Relaxed structures: Fm-3m InTe(110) on R-3c LaCuO3(11-20)

3 cells of InTe(110) on 2 of LaCuO3(11-20), with [1-1-2] along [2-201]; the film is strained by +1.9% and +0.0% in the plane and −0.9% along its normal. The learned potential PET-MAD placed the film on the substrate, for up to three pairs of terminations. DFT then relaxed up to 6 Å on each side of the interface, with the rest of the substrate held and the rest of the film rigid, and the same atoms of each slab alone.

The interface (20 Cu, 18 In, 20 La, 60 O and 18 Te atoms), relaxed in r2SCAN+rVV10:
136
Lattice="-0.1383 7.6855 0 -10.8017 0 0 0 0 40.32" pbc="T T F"
O -9.102 0.026 7.248
O -3.701 0.026 7.248
O -9.178 3.811 7.296
O -3.777 3.811 7.296
Cu -10.798 3.846 8.234
Cu -5.397 3.846 8.234
O -5.632 5.751 8.15
O -0.231 5.751 8.15
Cu -10.841 7.657 8.236
Cu -5.44 7.657 8.236
La -8.231 1.925 8.302
La -2.83 1.925 8.302
La -8.326 5.768 8.305
La -2.925 5.768 8.305
O -5.503 1.908 8.424
O -0.102 1.908 8.424
O -6.902 3.935 9.377
O -1.502 3.935 9.377
O -6.855 7.574 9.509
O -1.455 7.574 9.509
O -9.584 7.494 9.805
O -4.183 7.494 9.805
O -9.626 3.97 9.912
O -4.225 3.97 9.912
O -8.155 1.904 10.777
O -2.754 1.904 10.777
La -5.442 1.894 10.962
La -0.041 1.894 10.962
Cu -8.146 3.82 11.016
Cu -2.745 3.82 11.016
La -5.552 5.748 10.959
La -0.151 5.748 10.959
Cu -8.235 7.678 11.038
Cu -2.834 7.678 11.038
O -8.114 5.754 11.226
O -2.713 5.754 11.226
O -6.68 3.625 12.204
O -1.279 3.625 12.204
O -9.55 0.178 12.328
O -4.149 0.178 12.328
O -6.881 0.181 12.489
O -1.48 0.181 12.489
O -9.39 3.662 12.489
O -3.99 3.662 12.489
O -5.505 5.764 13.47
O -0.104 5.764 13.47
Cu -5.401 0 13.727
Cu 0 0 13.727
La -8.136 1.921 13.727
La -2.735 1.921 13.727
Cu -5.47 3.843 13.727
Cu -0.069 3.843 13.727
La -8.205 5.764 13.727
La -2.804 5.764 13.727
O -5.435 1.921 13.985
O -0.035 1.921 13.985
O -9.496 7.563 14.94
O -4.105 7.547 14.976
O -1.51 3.946 15.055
O -9.612 3.96 15.145
O -6.91 4.074 15.053
O -4.239 4.004 15.187
O -6.749 7.452 15.3
O -1.369 7.592 15.269
O -7.884 1.893 16.325
La -5.364 1.854 16.371
O -2.835 1.927 16.386
La -0.117 1.942 16.399
La -10.871 5.76 16.368
Cu -8.194 3.853 16.464
Cu -2.783 3.868 16.508
La -5.532 5.713 16.471
Cu -8.228 7.67 16.471
Cu -2.826 7.668 16.487
O -2.644 5.771 16.619
O -8.396 5.786 16.688
O -9.538 0.266 17.637
O -4.278 7.589 17.719
O -9.553 3.579 17.789
O -1.41 3.587 18.038
O -6.899 4.011 17.965
O -4.093 3.985 17.957
O -1.434 0.317 18.218
O -6.994 7.443 18.261
La -7.967 1.885 18.871
La -2.968 1.975 19.044
O -0.157 5.73 18.982
La -2.618 5.808 18.997
O -5.475 1.927 19.113
La -8.442 5.686 19.137
Cu -10.714 0.07 19.249
Cu -10.824 3.583 19.284
Cu -5.548 3.84 19.385
Cu -5.533 7.573 19.422
O -5.904 5.668 20.092
O -9.197 0.312 20.384
O -9.276 3.411 20.391
O -3.843 7.647 20.387
O -1.045 2.386 20.744
O -3.374 4.28 20.863
In -9.948 1.801 21.596
In -5 5.223 21.944
In -1.841 3.696 22.16
Te -6.863 2.97 22.306
Te -3.443 0.103 22.419
Te -10.592 5.629 22.388
In -5.271 1.627 24.311
Te -10.552 1.71 24.344
In -8.75 4.283 24.264
Te -7.059 6.764 24.391
In -1.535 6.761 24.381
Te -3.449 4.104 24.472
In -8.679 0.322 26.51
Te -3.364 0.379 26.535
Te -6.973 2.932 26.513
Te -10.648 5.5 26.533
In -1.617 2.958 26.644
In -5.334 5.594 26.569
In -5.173 1.662 28.621
In -8.82 4.224 28.621
In -1.665 6.786 28.621
Te -10.573 1.663 28.71
Te -3.418 4.225 28.71
Te -7.064 6.787 28.71
Te -3.351 0.381 30.745
Te -6.998 2.943 30.745
Te -10.644 5.505 30.745
In -8.747 0.377 31.084
In -1.592 2.939 31.084
In -5.239 5.501 31.084
In -5.176 1.662 32.852
In -8.823 4.224 32.852
In -1.668 6.785 32.852
Te -10.57 1.659 33.103
Te -3.415 4.221 33.103
Te -7.062 6.783 33.103

The strained slab of Fm-3m InTe(110) alone (18 In and 18 Te atoms), relaxed in r2SCAN+rVV10:
36
Lattice="-0.1383 7.6855 0 -10.8017 0 0 0 0 25.6" pbc="T T F"
In -8.794 0.405 7.318
In -1.557 2.853 7.316
Te -3.494 0.068 7.406
Te -6.856 3.193 7.408
Te -10.647 5.473 7.5
In -5.244 5.473 8.028
In -5.175 1.629 9.386
In -8.845 4.215 9.446
In -1.645 6.731 9.447
Te -10.576 1.631 9.58
Te -3.323 4.059 9.637
Te -7.165 6.884 9.638
Te -3.364 0.321 11.713
Te -6.986 2.938 11.713
Te -10.644 5.473 11.759
In -8.791 0.398 11.862
In -1.556 2.86 11.861
In -5.243 5.471 11.896
Te -10.573 1.631 13.944
In -5.174 1.63 13.855
In -8.82 4.192 13.855
Te -3.418 4.193 13.944
Te -7.065 6.754 13.944
In -1.665 6.753 13.855
Te -3.351 0.349 15.98
Te -6.998 2.911 15.98
Te -10.645 5.472 15.98
In -8.748 0.345 16.318
In -1.593 2.907 16.318
In -5.239 5.469 16.318
In -5.177 1.63 18.086
In -8.824 4.191 18.086
In -1.669 6.753 18.086
Te -10.571 1.627 18.337
Te -3.416 4.189 18.337
Te -7.062 6.751 18.337

The interface (20 Cu, 18 In, 20 La, 60 O and 18 Te atoms), relaxed in r2SCAN+rVV10:
136
Lattice="-0.1383 7.6855 0 -10.8017 0 0 0 0 40.32" pbc="T T F"
O -7.136 0.038 7.315
O -1.735 0.038 7.315
O -9.136 3.8 7.308
O -3.735 3.8 7.308
O -10.886 5.765 8.133
O -5.485 5.765 8.133
La -8.136 1.918 8.33
La -2.735 1.918 8.33
Cu -10.738 3.857 8.265
Cu -5.337 3.857 8.265
La -8.21 5.762 8.29
La -2.809 5.762 8.29
Cu -5.669 7.669 8.269
Cu -0.268 7.669 8.269
O -10.831 1.921 8.459
O -5.431 1.921 8.459
O -6.897 3.95 9.357
O -1.496 3.95 9.357
O -9.514 7.583 9.368
O -4.113 7.583 9.368
O -6.775 7.559 9.948
O -1.374 7.559 9.948
O -9.635 3.967 9.951
O -4.234 3.967 9.951
O -8.131 1.924 10.806
O -2.73 1.924 10.806
Cu -8.118 0.005 11.043
Cu -2.717 0.005 11.043
La -5.436 1.919 10.993
La -0.036 1.919 10.993
Cu -8.153 3.836 11.043
Cu -2.752 3.836 11.043
La -5.505 5.761 11.015
La -0.104 5.761 11.015
O -8.202 5.764 11.245
O -2.802 5.764 11.245
O -9.591 0.17 12.231
O -4.19 0.17 12.231
O -6.677 3.675 12.229
O -1.276 3.675 12.229
O -6.881 0.181 12.527
O -1.48 0.181 12.527
O -9.39 3.662 12.527
O -3.99 3.662 12.527
O -5.505 5.764 13.508
O -0.104 5.764 13.508
Cu -5.401 0 13.765
Cu 0 0 13.765
La -8.136 1.921 13.765
La -2.735 1.921 13.765
Cu -5.47 3.843 13.765
Cu -0.069 3.843 13.765
La -8.205 5.764 13.765
La -2.804 5.764 13.765
O -5.435 1.921 14.023
O -0.035 1.921 14.023
O -4.03 7.539 14.928
O -9.439 7.565 14.939
O -1.548 3.935 14.962
O -6.956 4 14.964
O -9.681 3.951 15.323
O -4.262 4.006 15.331
O -6.735 7.524 15.311
O -1.315 7.613 15.345
O -8.043 1.936 16.396
O -2.866 1.934 16.442
La -5.434 1.923 16.456
La -0.069 1.945 16.465
Cu -8.196 3.869 16.514
Cu -2.786 3.859 16.529
La -5.515 5.747 16.468
La -10.89 5.763 16.483
Cu -8.237 7.674 16.481
Cu -2.819 7.678 16.494
O -2.652 5.769 16.649
O -8.322 5.764 16.672
O -4.299 7.612 17.621
O -9.556 0.169 17.666
O -1.357 3.654 17.741
O -6.751 3.918 17.716
O -6.967 7.571 18.142
O -9.488 3.674 18.211
O -1.399 0.261 18.269
O -4.092 4.056 18.289
La -8.061 1.856 18.962
O -5.411 1.942 19.097
La -2.857 1.994 19.102
La -8.302 5.737 19.125
O -10.895 5.766 19.094
La -2.656 5.848 19.074
Cu -5.468 7.68 19.258
Cu -10.665 0.053 19.405
Cu -5.591 3.848 19.461
Cu -0.154 3.825 19.465
O -5.774 5.786 19.95
O -10.694 1.968 20.044
O -3.841 7.593 20.346
O -7.301 3.664 20.424
O -8.943 0.036 20.461
O -1.933 3.888 20.455
In -5.243 6.769 21.744
In -9.832 1.345 21.92
Te -8.29 3.988 22.195
Te -1.191 6.88 22.297
Te -4.564 1.908 22.442
In -2.43 4.119 22.427
Te -8.048 0.348 24.238
Te -4.51 5.474 24.194
In -10.015 5.59 24.18
In -2.696 0.485 24.314
Te -0.776 2.791 24.308
In -6.454 2.919 24.291
Te -0.944 6.763 26.403
In -9.752 1.529 26.541
Te -4.495 1.621 26.488
Te -8.077 4.144 26.459
In -2.655 4.136 26.549
In -6.357 6.755 26.509
In -2.625 0.32 28.565
In -6.272 2.881 28.565
In -9.919 5.443 28.565
Te -8.025 0.321 28.654
Te -0.87 2.883 28.654
Te -4.516 5.444 28.654
Te -4.45 1.6 30.689
Te -8.096 4.162 30.689
Te -0.941 6.724 30.689
In -9.846 1.597 31.028
In -2.691 4.159 31.028
In -6.338 6.72 31.028
In -2.629 0.32 32.796
In -6.275 2.881 32.796
In -9.922 5.443 32.796
Te -8.022 0.317 33.047
Te -0.867 2.879 33.047
Te -4.514 5.44 33.047
